Relaxed structures: Pnnm OsP2(101) on Pm-3m CsCl(100)

1 cell of OsP2(101) on 2 of CsCl(100), with [010] along [011]; the film is strained by −1.4% and −1.8% in the plane and +0.2% along its normal. The learned potential PET-MAD placed the film on the substrate, for up to three pairs of terminations. DFT then relaxed up to 6 Å on each side of the interface, with the rest of the substrate held and the rest of the film rigid, and the same atoms of each slab alone.

The interface (10 Cl, 10 Cs, 18 Os and 36 P atoms), relaxed in r2SCAN+rVV10:
74
Lattice="4.0925 4.0925 0 -4.0925 4.0925 0 0 0 56" pbc="T T F"
Cl 2.041 2.044 6.65
Cs 0.008 4.099 8.336
Cs -0.001 8.181 8.344
Cl 2.045 6.139 10.327
Cl 2.039 2.044 10.48
Cs 0 0 12.436
Cs 0 4.093 12.436
Cl -2.046 2.046 14.482
Cl 2.046 2.046 14.482
Cs 0 0 16.528
Cs 0 4.093 16.528
Cl -2.046 2.046 18.574
Cl 2.046 2.046 18.574
Cs 0 0 20.621
Cs 0 4.093 20.621
Cl 2.048 6.13 22.595
Cl 2.047 2.059 22.761
Cs -0.036 4.077 24.689
Cs -4.05 4.094 24.77
Cl 2.025 6.056 26.252
P 0.389 3.729 28.304
P -0.686 6.789 28.353
Os 1.365 5.79 28.648
Os 1.422 1.785 28.739
P -1.711 3.774 28.947
P -0.638 0.722 28.982
P 1.413 2.738 30.801
P 0.367 5.781 30.766
Os -1.652 4.747 31.203
Os 2.447 4.771 31.182
P -0.623 2.698 31.616
P -3.681 3.724 31.618
P 1.401 4.776 33.328
P -1.671 5.807 33.322
Os -0.632 3.742 33.746
Os 3.461 3.742 33.747
P 0.407 1.676 34.17
P -2.663 2.714 34.163
P 2.42 3.756 35.874
P -0.652 4.787 35.867
Os 0.388 2.722 36.292
Os 0.389 6.815 36.292
P -1.643 1.694 36.709
P -2.666 4.749 36.715
P 0.368 3.767 38.413
P -0.652 6.828 38.419
Os 1.408 1.702 38.837
Os 1.409 5.795 38.838
P -0.624 0.674 39.254
P -1.646 3.729 39.261
P 1.388 2.748 40.958
P 0.367 5.809 40.965
Os -1.665 4.775 41.383
Os 2.428 4.775 41.383
P -0.626 2.709 41.806
P -3.696 3.747 41.8
P 1.387 4.789 43.51
P -1.685 5.82 43.504
Os -0.645 3.755 43.928
Os 3.448 3.755 43.929
P -2.676 2.727 44.345
P 0.394 1.689 44.352
P 2.402 3.768 46.039
P -0.654 4.8 46.038
Os 0.369 2.751 46.434
Os 0.358 6.839 46.437
P -1.661 1.712 46.861
P -2.687 4.772 46.862
P 0.441 3.725 48.778
P -0.609 6.771 48.784
Os 1.413 1.617 48.888
Os 1.499 5.799 48.886
P -0.611 0.693 49.328
P -1.663 3.727 49.325

The strained slab of Pnnm OsP2(101) alone (18 Os and 36 P atoms), relaxed in r2SCAN+rVV10:
54
Lattice="4.0925 4.0925 0 -4.0925 4.0925 0 0 0 34.56" pbc="T T F"
P 0.341 3.814 6.715
P -0.705 6.86 6.714
Os 1.367 1.838 7.155
Os 1.271 5.834 7.155
P -0.698 0.778 7.386
P -1.762 3.807 7.386
P 1.398 2.76 9.218
P 0.349 5.802 9.219
Os -1.676 4.764 9.644
Os 2.438 4.784 9.645
P -0.639 2.719 10.059
P -3.704 3.747 10.057
P 1.379 4.794 11.772
P -1.692 5.825 11.765
Os -0.653 3.76 12.19
Os 3.44 3.76 12.19
P 0.386 1.694 12.613
P -2.684 2.732 12.607
P 2.399 3.774 14.318
P -0.673 4.805 14.311
Os 0.367 2.74 14.735
Os 0.368 6.833 14.736
P -1.664 1.712 15.152
P -2.687 4.767 15.159
P 0.347 3.786 16.856
P -0.674 6.847 16.863
Os 1.387 1.721 17.281
Os 1.387 5.813 17.281
P -0.645 0.693 17.698
P -1.667 3.747 17.704
P 1.367 2.766 19.402
P 0.346 5.827 19.409
Os -1.686 4.793 19.826
Os 2.407 4.793 19.827
P -0.647 2.727 20.25
P -3.717 3.765 20.244
P -1.706 5.838 21.947
P 1.366 4.807 21.954
Os -0.666 3.773 22.372
Os 3.427 3.773 22.372
P 0.372 1.707 22.795
P -2.697 2.745 22.789
P 2.381 3.786 24.483
P -0.675 4.818 24.482
Os 0.348 2.769 24.878
Os 0.337 6.857 24.88
P -1.683 1.73 25.305
P -2.708 4.791 25.306
P 0.42 3.743 27.221
P -0.63 6.79 27.227
Os 1.392 1.635 27.331
Os 1.478 5.818 27.33
P -0.632 0.711 27.771
P -1.684 3.746 27.769

The interface (10 Cl, 10 Cs, 18 Os and 36 P atoms), relaxed in r2SCAN+rVV10:
74
Lattice="4.0925 4.0925 0 -4.0925 4.0925 0 0 0 57.6" pbc="T T F"
Cs 0.005 8.167 6.931
Cl -2.034 2.037 8.606
Cl -2.047 6.129 8.602
Cs 0.004 4.089 10.53
Cs -4.089 4.089 10.815
Cl -2.046 2.046 12.739
Cl 2.046 2.046 12.739
Cs 0 0 14.785
Cs 0 4.093 14.785
Cl -2.046 2.046 16.831
Cl 2.046 2.046 16.831
Cs 0 0 18.877
Cs 0 4.093 18.877
Cl -2.046 2.046 20.924
Cl 2.046 2.046 20.924
Cs 0.007 4.093 22.842
Cs -4.077 4.09 23.178
Cl -2.026 6.135 25.05
Cl -2.025 2.045 25.056
Cs 0.037 4.089 26.654
P 0.782 0.917 29.616
P 1.821 6.059 29.624
Os -1.341 3.98 30.085
Os 2.849 4.079 30.06
P 0.787 3.015 30.306
P -0.283 6.05 30.294
P -2.262 3.947 32.144
P 2.881 4.997 32.126
Os -0.17 2.928 32.559
Os -0.193 7.002 32.561
P 1.873 1.893 32.975
P 0.847 4.957 32.973
P -1.229 2.939 34.687
P 3.884 3.97 34.68
Os 0.832 1.905 35.105
Os 0.832 5.998 35.105
P 1.87 3.932 35.528
P -1.2 4.97 35.522
P -0.209 1.919 37.233
P 0.812 7.043 37.226
Os -2.24 4.978 37.651
Os 1.851 4.978 37.65
P 2.89 2.912 38.074
P -0.18 3.95 38.067
P 0.811 0.899 39.778
P 1.832 6.023 39.771
Os -1.221 3.958 40.196
Os 2.871 3.958 40.196
P 0.84 2.93 40.613
P -0.183 5.985 40.619
P -2.262 3.972 42.324
P 2.851 5.003 42.317
Os -0.201 2.938 42.742
Os -0.201 7.031 42.741
P 1.86 1.91 43.159
P 0.837 4.965 43.165
P -1.242 2.952 44.869
P 3.871 3.984 44.862
Os 0.819 1.919 45.287
Os 0.819 6.011 45.287
P 1.857 3.945 45.71
P -1.213 4.983 45.704
P -0.227 1.931 47.398
P 0.81 7.056 47.397
Os -2.272 5.002 47.795
Os 1.832 5.007 47.793
P 2.869 2.936 48.221
P -0.198 3.967 48.22
P -3.238 4.935 50.142
P 1.905 5.981 50.136
Os 2.877 3.873 50.246
Os -1.13 3.963 50.245
P 0.852 2.949 50.686
P -0.2 5.983 50.684
